Relaxed structures: Fm-3m SrS(100) on P42/mnm NiF2(100)

3 cells of SrS(100) on 4 of NiF2(100), with [001] along [001]; the film is strained by +2.2% and +1.5% in the plane and −0.4% along its normal. The learned potential PET-MAD placed the film on the substrate, for up to three pairs of terminations. DFT then relaxed up to 6 Å on each side of the interface, with the rest of the substrate held and the rest of the film rigid, and the same atoms of each slab alone.

The interface (64 F, 32 Ni, 18 S and 18 Sr atoms), relaxed in r2SCAN+rVV10:
132
Lattice="-6.1155 0 0 -3.0578 -9.2369 0 0 0 50.4" pbc="T T F"
F -6.116 -7.576 7.424
F -3.059 -7.576 7.424
F -6.116 -2.957 7.424
F -3.059 -2.957 7.424
Ni -7.645 -6.989 8.401
Ni -4.587 -6.989 8.401
Ni -4.587 -2.37 8.401
Ni -1.53 -2.37 8.401
F -6.116 -5.92 9.252
F -3.059 -5.92 9.252
F -6.116 -1.302 9.252
F -3.059 -1.302 9.252
F -7.646 -8.293 9.842
F -4.588 -8.293 9.842
F -4.588 -3.675 9.842
F -1.53 -3.675 9.842
Ni -6.117 -9.235 10.722
Ni -3.059 -9.235 10.722
Ni -6.117 -4.617 10.722
Ni -3.059 -4.617 10.722
F -7.645 -5.542 11.608
F -4.587 -5.542 11.608
F -4.588 -0.923 11.608
F -1.53 -0.923 11.608
F -6.115 -7.843 12.117
F -3.057 -7.843 12.117
F -6.115 -3.224 12.117
F -3.058 -3.224 12.117
Ni -7.644 -6.928 13.01
Ni -4.587 -6.928 13.01
Ni -4.587 -2.309 13.01
Ni -1.529 -2.309 13.01
F -6.115 -6.017 13.921
F -3.058 -6.017 13.921
F -6.115 -1.398 13.921
F -3.058 -1.398 13.921
F -7.644 -8.326 14.408
F -4.587 -8.326 14.408
F -4.587 -3.707 14.408
F -1.529 -3.707 14.408
Ni -6.115 -4.618 15.319
Ni -3.058 -4.618 15.319
Ni -3.058 0 15.319
Ni 0 0 15.319
F -7.644 -5.529 16.23
F -4.587 -5.529 16.23
F -4.587 -0.911 16.23
F -1.529 -0.911 16.23
F -6.115 -7.839 16.717
F -3.058 -7.839 16.717
F -6.115 -3.22 16.717
F -3.058 -3.22 16.717
Ni -7.644 -6.928 17.628
Ni -4.587 -6.928 17.628
Ni -4.587 -2.309 17.628
Ni -1.529 -2.309 17.628
F -6.115 -6.017 18.539
F -3.058 -6.017 18.539
F -6.115 -1.398 18.539
F -3.058 -1.398 18.539
F -7.644 -8.326 19.026
F -4.587 -8.326 19.026
F -4.587 -3.707 19.026
F -1.529 -3.707 19.026
Ni -6.115 -4.618 19.938
Ni -3.058 -4.618 19.938
Ni -3.058 0 19.938
Ni 0 0 19.938
F -7.645 -5.531 20.8
F -4.587 -5.515 20.822
F -4.587 -0.923 20.887
F -1.528 -0.939 20.871
F -6.109 -7.826 21.311
F -3.071 -7.825 21.309
F -6.109 -3.248 21.421
F -3.063 -3.241 21.414
Ni -7.649 -6.913 22.187
Ni -4.589 -6.881 22.223
Ni -4.586 -2.309 22.344
Ni -1.528 -2.325 22.341
F -6.166 -5.945 23.064
F -3.015 -5.946 23.069
F -6.128 -1.376 23.254
F -3.043 -1.376 23.255
F -4.585 -8.307 23.544
F -7.642 -8.281 23.621
F -4.588 -3.682 23.825
F -1.531 -3.634 23.872
Ni -6.125 -9.121 24.574
Ni -3.043 -9.123 24.573
Ni -6.08 -4.747 24.636
Ni -3.101 -4.747 24.646
F -4.592 -5.908 25.15
F -4.583 -0.775 25.476
F -7.644 -5.403 25.61
F -4.583 -9.213 25.753
S -4.565 -4.595 27.815
S -7.626 -7.779 27.886
Sr -4.569 -7.795 27.895
Sr -4.568 -1.588 27.932
Sr -7.625 -4.699 28.031
S -1.508 -1.738 28.069
Sr -7.626 -7.787 30.92
S -4.568 -7.742 30.891
Sr -4.567 -4.669 30.922
S -4.568 -1.609 30.946
Sr -1.51 -1.611 30.95
S -7.625 -4.725 30.964
S -7.626 -7.769 33.926
Sr -4.568 -7.769 33.926
Sr -7.626 -4.69 33.926
S -4.568 -4.69 33.926
Sr -4.568 -1.611 33.926
S -1.51 -1.611 33.926
Sr -7.626 -7.769 36.925
S -4.568 -7.769 36.925
S -7.626 -4.69 36.925
Sr -4.568 -4.69 36.925
S -4.568 -1.611 36.925
Sr -1.51 -1.611 36.925
S -7.623 -7.767 39.917
Sr -4.562 -7.765 39.93
Sr -7.62 -4.686 39.93
S -4.566 -4.688 39.917
Sr -4.562 -1.607 39.93
S -1.508 -1.609 39.917
Sr -7.624 -7.769 42.85
Sr -4.566 -4.69 42.85
Sr -1.509 -1.611 42.85
S -4.566 -7.768 42.898
S -7.624 -4.689 42.898
S -4.566 -1.61 42.898

The strained slab of Fm-3m SrS(100) alone (18 S and 18 Sr atoms), relaxed in r2SCAN+rVV10:
36
Lattice="-6.1155 0 0 -3.0578 -9.2369 0 0 0 28" pbc="T T F"
S -7.625 -7.759 6.528
S -4.567 -4.68 6.528
S -1.51 -1.601 6.528
Sr -4.568 -7.76 6.576
Sr -7.625 -4.681 6.576
Sr -4.568 -1.602 6.576
Sr -7.626 -7.759 9.494
S -4.569 -7.758 9.509
S -7.627 -4.679 9.509
Sr -4.569 -4.68 9.494
S -4.569 -1.6 9.509
Sr -1.511 -1.601 9.494
S -7.628 -7.76 12.499
Sr -4.57 -7.76 12.499
Sr -7.628 -4.681 12.499
S -4.57 -4.681 12.499
Sr -4.57 -1.602 12.499
S -1.512 -1.602 12.499
Sr -7.628 -7.76 15.499
S -4.57 -7.76 15.499
S -7.628 -4.681 15.499
Sr -4.57 -4.681 15.499
S -4.57 -1.602 15.499
Sr -1.512 -1.602 15.499
S -7.625 -7.758 18.49
Sr -4.564 -7.756 18.503
Sr -7.621 -4.677 18.503
S -4.567 -4.679 18.49
Sr -4.564 -1.598 18.503
S -1.509 -1.6 18.49
Sr -7.626 -7.759 21.423
Sr -4.568 -4.68 21.423
Sr -1.51 -1.601 21.423
S -4.568 -7.759 21.472
S -7.626 -4.68 21.472
S -4.568 -1.601 21.472
